Relaxed structures: amorphous Si63La37 oxynitride with 30% N

A learned potential made each cell by melting and quenching, and DFT then relaxed it at 0 K.

A cell of the glass, with its volume free (La14N18O42Si24), relaxed in r2SCAN+rVV10:
98
Lattice="11.1256 0 0 0 11.1256 0 0 0 11.1256" pbc="T T T"
N 10.863 5.668 0.089
O 7.402 2.411 0.151
O 8.2 9.037 0.191
Si 3.757 9.721 0.251
O 10.776 8.188 0.474
N 10.313 2.844 0.748
N 3.896 4.894 0.668
N 2.187 9.443 0.824
La 0.562 0.595 1.008
La 5.461 1.375 1.002
Si 8.748 2.143 0.988
N 8.988 0.408 1.118
Si 5.502 5.037 1.154
Si 2.662 3.954 1.413
Si 10.833 6.787 1.351
O 4.848 9.817 1.555
O 3.292 2.503 1.742
O 5.92 3.703 2.049
O 5.81 6.319 2.064
O 9.582 6.733 2.322
N 1.234 7.128 2.254
Si 1.656 8.863 2.314
O 8.326 2.72 2.548
La 9.006 8.938 2.481
O 1.928 4.543 2.75
O 0.312 9.736 2.777
O 0.927 1.557 3.087
Si 4.401 10.05 3.122
Si 7.03 3.481 3.298
O 4.333 0.52 3.403
La 10.529 3.56 3.388
Si 6.674 6.385 3.44
N 2.939 9.215 3.495
Si 1.457 6.001 3.58
O 7.506 7.737 3.584
N 7.516 4.968 3.896
La 3.069 2.415 4.062
O 5.645 9.576 4.088
O 6.543 2.39 4.383
O 4.161 4.384 4.428
N 0.186 5.447 4.488
N 2.684 6.7 4.615
N 5.541 6.732 4.712
La 0.288 11.06 4.825
O 10.134 1.97 5.031
Si 4.122 5.846 5.021
Si 2.803 8.406 5.028
Si 5.71 8.379 5.234
O 8.963 10.198 5.167
O 9.485 7.578 5.662
O 1.409 8.878 5.715
O 2.131 1.08 5.776
La 8.156 1.588 5.894
N 4.169 8.694 6.049
La 7.926 5.955 6.117
Si 8.617 8.894 6.092
N 7.01 8.401 6.318
La 4.197 0.033 6.519
La 0.506 6.707 6.52
O 4.08 5.848 6.691
O 1.7 4.447 7.017
O 3.973 3.289 7.276
O 8.925 3.362 7.293
O 10.614 0.375 7.398
Si 3.198 4.748 7.533
O 9.341 9.116 7.635
La 1.083 2.105 7.688
O 9.785 5.738 7.78
O 8.036 0.135 7.882
N 5.829 1.431 7.903
O 2.976 0.71 8.246
O 5.626 10.008 8.249
Si 9.531 10.642 8.185
La 5.08 7.782 8.319
Si 5.064 2.801 8.428
Si 9.535 4.275 8.454
O 6.111 4.041 8.577
O 7.033 6.452 8.646
Si 6.554 0.128 8.665
O 0.582 7.547 8.863
N 3.311 5.399 9.086
O 10.846 3.688 9.261
Si 6.964 5.056 9.486
O 8.499 4.59 9.679
La 9.578 7.467 9.734
Si 3.098 1.151 9.818
N 4.027 2.695 9.844
O 9.671 10.57 9.797
O 1.507 1.373 10.099
O 7.029 0 10.231
Si 3.273 4.232 10.276
O 4.077 8.482 10.337
La 1.933 7.203 10.567
N 3.983 0.141 10.765
Si 0.007 4.014 10.935
O 6.359 5.268 10.941
Si 8.437 10.591 10.957
N 1.746 3.926 11.097

A cell of the glass, with its volume free (La14N18O42Si24), relaxed in r2SCAN+rVV10:
98
Lattice="11.017 0 0 0 11.017 0 0 0 11.017" pbc="T T T"
O 4.009 7.536 0.032
O 9.28 2.931 0.115
Si 10.095 6.118 0.264
N 0.631 5.458 0.417
O 10.423 7.715 0.612
N 10.587 0.866 0.944
La 3.576 2.42 1.032
O 6.615 6.567 1.071
N 7.411 9.284 1.121
O 6.441 3.846 1.161
N 2.256 10.884 1.157
N 9.011 5.389 1.394
Si 9.372 1.893 1.503
Si 7.304 5.15 1.538
N 7.873 1.01 1.571
Si 3.859 7.56 1.665
Si 6.653 7.993 1.842
Si 0.907 0.662 1.866
O 2.349 8.022 1.996
O 4.211 6.103 2.233
N 5.042 8.701 2.197
Si 7.816 10.486 2.304
O 1.624 2.026 2.472
O 9.342 9.959 2.637
O 4.66 1.028 2.797
N 9.602 2.866 2.874
Si 9.242 4.487 2.896
La 0.559 6.862 2.905
O 4.239 3.687 3.107
O 7.564 4.858 3.221
O 0.573 10.884 3.362
La 6.235 2.438 3.48
O 6.839 7.71 3.51
La 3.114 10.697 3.543
Si 3.847 5.202 3.558
O 2.194 5.29 3.681
Si 5.721 9.005 3.807
N 6.902 10.273 3.816
O 10.233 5.202 3.946
Si 10.278 10.047 3.971
La 0.981 3.307 4.245
O 10.754 8.513 4.305
N 4.713 5.785 4.89
O 4.535 9.169 4.863
N 9.346 10.607 5.283
N 2.533 1.263 5.417
Si 7.709 10.179 5.402
La 7.095 6.208 5.492
O 10.985 1.762 5.715
O 4.869 2.647 5.745
O 7.253 3.637 5.735
O 7.005 0.522 6.121
O 1.137 10.104 6.107
Si 1.14 0.714 6.239
N 7.406 8.814 6.398
O 2.536 5.487 6.543
Si 4.142 5.866 6.47
Si 3.62 1.882 6.553
Si 5.981 3.379 6.737
O 10.996 6.176 6.719
La 8.959 1.894 6.769
La 10.368 8.483 6.761
O 4.513 0.509 7.133
O 5.287 4.781 7.249
La 3.423 9.221 7.169
Si 6.106 0.697 7.549
O 8.133 5.972 7.487
Si 1.388 6.201 7.457
N 4.413 7.199 7.451
N 3.003 2.796 7.777
O 1.561 7.823 7.836
O 1.016 0.95 7.869
N 6.467 2.304 7.93
Si 7.369 9.085 8.143
O 9.268 3.752 8.605
O 8.979 9.127 8.575
N 6.646 10.588 8.647
Si 1.837 2.12 8.711
Si 8.505 5.221 8.84
O 1.562 5.635 8.991
O 9.454 1.312 9.105
O 6.583 8.095 9.206
La 5.298 6.204 9.427
N 0.685 3.13 9.577
Si 10.063 2.707 9.689
O 7.187 4.824 9.71
O 3.178 9.771 9.684
O 9.503 6.12 9.762
O 2.393 1.237 9.989
O 0.722 9.916 10.097
La 6.98 2.383 10.306
Si 1.454 4.541 10.267
La 1.649 7.727 10.381
Si 2.09 10.737 10.49
O 2.983 4.238 10.683
La 5.355 9.985 10.687
La 9.514 10.019 10.725
O 5.177 1.204 10.872

A cell of the glass, with its volume free (La14N18O42Si24), relaxed in r2SCAN+rVV10:
98
Lattice="11.0636 0 0 0 11.0636 0 0 0 11.0636" pbc="T T T"
O 6.423 2.304 0.002
La 2.757 7.314 0.073
Si 3.232 10.367 0.062
O 4.983 6.366 0.343
O 1.972 0.311 0.577
Si 0.329 0.692 0.582
O 0.003 2.293 0.575
La 6.486 10.188 0.733
La 0.862 4.444 0.994
N 0.651 7.149 1.05
O 8.318 0.866 1.071
Si 7.051 1.953 1.447
O 3.45 9.413 1.395
O 2.928 3.183 1.595
O 6.616 8.056 1.72
O 7.843 3.307 1.786
O 9.244 7.552 1.791
N 10.757 10.865 1.841
Si 9.172 0.04 2.292
O 6.149 1.009 2.381
Si 10.73 6.933 2.424
N 10.398 5.264 2.582
O 3.043 5.581 2.558
Si 7.997 8.211 2.571
N 8.136 9.852 2.755
Si 3.073 4.008 2.983
La 1.674 9.958 3.001
La 5.183 6.689 3.113
O 8.959 1.074 3.588
La 8.862 3.997 3.673
N 0.076 7.946 3.733
O 4.343 3.576 3.858
O 1.677 3.877 3.928
O 7.791 7.191 3.858
O 3.208 7.982 3.993
N 2.035 1.212 4.304
O 6.528 4.812 4.281
O 3.639 10.354 4.627
La 6.664 10.95 4.564
O 5.612 8.727 4.678
Si 1.189 2.55 4.83
O 10.657 10.467 4.839
Si 9.791 0.859 5.066
O 4.92 1.442 5.072
N 10.573 2.403 5.069
Si 5.172 4.369 5.066
Si 4.051 8.828 5.14
Si 10.644 8.79 5.096
Si 3.402 0.82 5.151
O 4.25 5.709 5.262
La 2.008 6.483 5.342
Si 8.324 6.894 5.373
O 9.234 5.556 5.5
N 9.207 8.28 5.883
N 8.556 0.623 6.146
O 0.795 8.475 6.133
O 1.657 3.046 6.393
O 7.069 6.714 6.428
N 5.314 3.495 6.536
N 3.545 8.52 6.703
N 3.397 1.049 6.908
Si 5.06 1.73 6.877
N 6.05 0.367 7.084
La 10.187 4.005 7.056
Si 7.657 0.069 7.458
O 0.68 0.847 7.526
Si 2.057 1.875 7.501
O 0.912 5.451 7.474
Si 8.843 8.575 7.526
N 7.483 9.446 7.748
Si 7.39 6.182 7.943
La 1.519 9.488 8.044
Si 5.928 3.815 8.118
N 7.528 4.487 8.11
La 5.119 9.283 8.144
O 8.788 7.042 8.261
O 5.359 2.313 8.55
O 9.998 9.375 8.454
O 8.365 0.553 8.923
O 10.161 2.594 8.856
O 6.233 6.873 8.948
Si 0.32 1.55 9.062
Si 0.944 5.763 9.069
N 1.906 2.228 9.158
O 0.912 7.401 9.253
O 5.274 4.589 9.483
Si 9.387 10.522 9.59
O 10.599 5.179 9.784
N 3.13 9.367 9.778
N 10.873 0.208 10.038
O 2.156 5.227 10.015
Si 6.018 5.868 10.304
La 8.573 3.497 10.444
La 3.977 2.566 10.598
La 9.841 7.409 10.581
O 8.641 9.593 10.68
O 7.543 5.58 10.787
O 4.533 0.274 10.939

A cell of the glass, with its volume free (La14N18O42Si24), relaxed in r2SCAN+rVV10:
98
Lattice="11.1565 0 0 0 11.1565 0 0 0 11.1565" pbc="T T T"
Si 2.721 5.268 0.136
N 1.736 6.676 0.434
O 5.962 1.338 0.641
O 3.983 8.29 0.578
O 8.495 0.263 0.693
O 7.56 4.287 0.775
O 9.048 6.393 0.797
La 0.742 2.268 0.996
O 2.799 0.735 1.103
N 1.066 9.707 1.118
La 9.476 9.355 1.178
La 5.505 3.515 1.365
O 3.702 5.074 1.399
Si 8.396 5.24 1.804
Si 1.936 10.831 2.034
O 9.652 4.536 2.51
La 2.602 7.487 2.57
O 7.219 5.766 2.77
O 3.101 10.008 2.917
N 0.967 3.72 3.041
N 1.095 0.653 3.093
O 8.896 8.194 3.179
O 9.983 2.112 3.352
O 5.758 10.497 3.525
O 6.199 2.683 3.618
O 3.672 3.313 3.642
Si 10.503 3.692 3.612
N 9.587 10.721 3.57
O 4.593 8.137 3.682
Si 10.762 0.722 3.882
Si 4.396 9.736 3.908
Si 2.243 4.205 3.998
La 7.472 0.713 4.23
O 2.536 5.796 4.175
La 6.877 7.441 4.234
Si 9.447 9.217 4.343
Si 5.029 3.157 4.628
O 10.953 8.707 4.79
O 10.105 4.097 5.097
La 2.402 1.378 5.152
O 5.323 4.653 5.236
O 0.099 0.954 5.449
N 8.239 9.197 5.516
N 3.899 10.221 5.504
O 2.081 3.709 5.571
O 4.712 2.078 5.791
Si 0.346 8.145 6.216
O 5.525 8.196 6.251
O 8.648 0.555 6.418
O 0.087 6.562 6.37
N 2.002 8.314 6.362
N 7.305 6.237 6.458
Si 6.23 4.913 6.596
La 2.385 5.847 6.619
Si 5.137 9.743 6.673
Si 2.785 9.683 6.782
Si 7.994 10.237 6.811
N 6.377 10.788 6.878
O 6.893 3.55 7.108
La 9.538 5.002 7.061
O 2.03 11.106 7.298
Si 6.2 7.21 7.408
O 10.805 9.044 7.404
La 10.533 0.707 7.683
N 5.153 5.805 7.68
O 4.019 9.557 7.88
La 5.887 1.687 8.102
O 9.698 2.715 8.287
O 3.353 4.046 8.341
O 1.551 2.217 8.38
O 0.822 4.82 8.379
N 8.603 9.761 8.408
O 9.456 7.037 8.729
Si 9.887 8.616 8.723
Si 2.199 0.744 8.833
N 6.413 8.079 8.79
Si 1.846 3.721 9.007
Si 4.456 5.085 9.056
O 3.759 0.929 9.177
O 8.676 4.699 9.44
Si 7.249 9.392 9.48
Si 9.061 3.137 9.732
N 1.052 0.102 9.847
N 3.532 6.183 9.938
O 2.296 8.868 9.88
N 6.494 10.873 9.883
O 7.794 2.078 9.965
O 5.466 4.289 10.02
N 10.726 8.792 10.179
La 7.228 6.31 10.321
La 10.821 5.937 10.451
Si 0.959 9.698 10.547
N 1.938 3.886 10.694
Si 2.935 7.603 10.691
O 10.196 3.169 10.88
O 7.781 8.664 10.858
Si 7.281 0.807 10.963
La 4.372 10.612 11.034

A cell of the glass, with its volume free (La14N18O42Si24), relaxed in r2SCAN+rVV10:
98
Lattice="11.0689 0 0 0 11.0689 0 0 0 11.0689" pbc="T T T"
O 11.053 5.486 0.017
La 7.788 6.464 0.028
La 5.241 3.504 0.185
O 7.41 2.213 0.355
O 4.179 0.518 0.668
O 0 9.331 0.742
Si 1.09 10.566 0.833
Si 8.621 3.07 0.986
N 0.788 3.61 1.408
O 0.563 0.868 1.498
O 8.122 4.507 1.522
Si 0.545 5.421 1.591
La 4.375 7.491 1.64
O 2.331 9.929 1.732
N 8.92 7.931 1.752
O 9.175 10.617 1.78
O 1.964 6.168 1.892
Si 9.994 9.164 2.028
Si 3.69 10.9 2.017
O 6.556 7.008 2.122
Si 0.154 2.247 2.328
N 9.421 2.203 2.29
O 4.61 3.638 2.433
O 6.975 0.718 2.673
N 4.749 9.816 2.702
Si 8.648 0.694 2.804
O 10.646 5.593 2.821
Si 7.724 7.846 2.949
O 3.109 0.995 2.999
La 2.628 4.377 3.412
O 10.896 9.206 3.389
Si 6.118 10.473 3.413
O 7.232 9.321 3.503
O 4.13 6.48 3.792
N 0.863 2.298 3.869
La 8.836 4.943 3.992
La 2.065 8.312 4.021
La 5.845 2.615 4.113
Si 2.096 1.207 4.273
N 9.038 0.383 4.424
N 8.163 7.118 4.41
O 6.15 4.869 4.682
O 1.653 6.084 4.728
O 5.811 0.203 4.808
Si 5.075 6.016 5.032
O 3.24 2.236 5.078
N 1.804 10.885 5.194
Si 9.105 1.725 5.38
N 8.103 3.001 5.386
La 10.522 10.071 5.825
N 5.772 7.307 5.927
Si 7.472 7.337 5.894
Si 0.77 6.381 6.036
N 3.501 8.815 5.968
O 3.991 5.22 6.067
N 10.453 5.444 6.138
O 0.625 8.003 6.071
O 10.175 1.407 6.548
Si 2.752 10.226 6.459
Si 3.755 1.94 6.597
O 5.259 2.47 6.696
O 8.116 8.668 6.705
O 7.933 6.057 6.885
La 6.585 0.06 6.978
O 3.885 0.352 6.971
Si 4.679 8.159 6.989
La 0.101 3.359 7.227
O 1.706 5.791 7.324
O 2.49 2.483 7.486
Si 3.332 5.62 7.514
Si 9.488 5.855 7.491
La 7.024 3.836 7.799
O 1.906 10.07 7.837
N 5.443 9.301 7.981
N 4.118 6.951 8.148
Si 8.936 8.564 8.214
O 7.648 1.653 8.257
O 9.361 4.427 8.288
N 9.91 7.194 8.395
N 9.737 10.012 8.406
O 3.554 4.445 8.605
Si 2.679 3.127 9.035
La 0.752 8.611 9.223
O 7.73 8.281 9.309
Si 6.276 9.055 9.447
N 1.106 3.367 9.51
La 3.711 10.785 9.68
O 3.76 2.204 9.769
O 6.601 10.615 9.812
O 6.699 4.711 9.916
Si 4.145 7.179 9.87
La 8.669 0.588 9.964
O 2.863 8.173 10.218
O 1.494 10.776 10.375
N 5.474 8.07 10.521
O 9.776 3.089 10.823
Si 0.204 3.817 10.83
O 4.154 5.882 10.885

A cell of the glass, with its volume free (La14N18O42Si24), relaxed in r2SCAN+rVV10:
98
Lattice="11.0314 0 0 0 11.0314 0 0 0 11.0314" pbc="T T T"
N 3.117 1.979 0.013
O 8.057 0.717 0.185
Si 7.597 2.315 0.256
Si 2.661 5.109 0.363
Si 4.481 2.898 0.516
O 4.9 8.365 0.494
Si 1.614 2.495 0.696
O 10.301 5.185 0.727
Si 2.852 0.236 0.799
La 8.066 5.415 0.881
O 2.951 6.629 0.952
O 10.542 9.064 1.047
O 8.017 7.83 1.271
La 6.624 9.855 1.327
N 1.37 1.026 1.44
O 4.375 0.172 1.479
N 1.947 4.017 1.505
Si 4.397 7.262 1.512
N 7.732 3.15 1.723
O 2.338 9.686 1.653
O 5.415 6.007 1.891
Si 9.381 8.367 1.962
N 4.518 3.287 2.246
O 9.993 7.087 2.767
La 0.078 10.737 2.836
Si 2.893 3.734 2.912
O 4.047 7.975 2.943
O 8.911 9.643 2.896
Si 5.081 4.798 2.992
Si 2.706 8.943 3.086
Si 8.161 2.595 3.223
O 9.532 1.693 3.4
O 3.548 5.069 3.635
N 1.316 8.21 3.596
O 6.184 10.035 3.625
La 4.692 0.856 3.746
Si 0.27 6.895 3.784
O 0.703 5.338 3.86
O 6.98 1.753 3.973
O 2.348 2.674 3.965
O 8.61 3.943 4.164
O 3.053 10.101 4.177
N 6.028 4.86 4.319
La 0.128 3.198 4.674
La 8.158 10.893 4.856
Si 7.538 4.866 5.017
O 8.026 6.424 5.084
N 10.911 10.919 5.273
N 10.671 7.264 5.358
La 5.687 8.397 5.462
O 4.575 1.98 5.909
Si 9.028 7.439 5.919
O 8.219 8.816 5.956
La 1.532 9.369 5.982
O 3.551 7.524 6.139
La 4.695 4.187 6.28
O 10.501 4.556 6.359
O 7.265 4.233 6.489
Si 10.957 6.082 6.598
N 5.37 10.364 6.58
Si 10.562 0.552 6.778
O 2.806 0.175 6.905
Si 4.405 0.671 6.908
O 8.927 0.73 6.997
O 0.035 2.088 7.037
N 1.457 6.155 7.378
N 9.526 6.741 7.383
Si 2.966 7.062 7.55
O 6.136 7.444 7.719
La 8.846 3.224 7.891
O 2.32 3.51 7.926
O 0.046 10.696 8.084
N 3.725 5.727 8.358
N 4.493 1.2 8.543
Si 2.124 4.983 8.476
O 2.726 8.339 8.524
O 7.172 1.604 8.584
O 5.56 3.812 8.643
La 1.928 1.35 8.732
Si 9.668 6.615 9.007
La 4.685 9.693 9.012
Si 5.749 2.143 9.125
La 8.559 10.626 9.133
O 10.209 5.012 9.168
Si 6.797 7.456 9.198
Si 4.888 5.109 9.465
O 8.171 6.587 9.629
O 10.577 7.722 9.671
N 6.936 9.078 9.707
O 5.883 6.265 10.007
N 1.557 5.284 10.106
O 8.36 3.352 10.25
O 2.638 10.481 10.351
Si 0.024 4.569 10.52
O 0.426 2.941 10.595
La 1.378 8.409 10.738
N 5.894 2.293 10.835
N 4.126 4.466 10.829
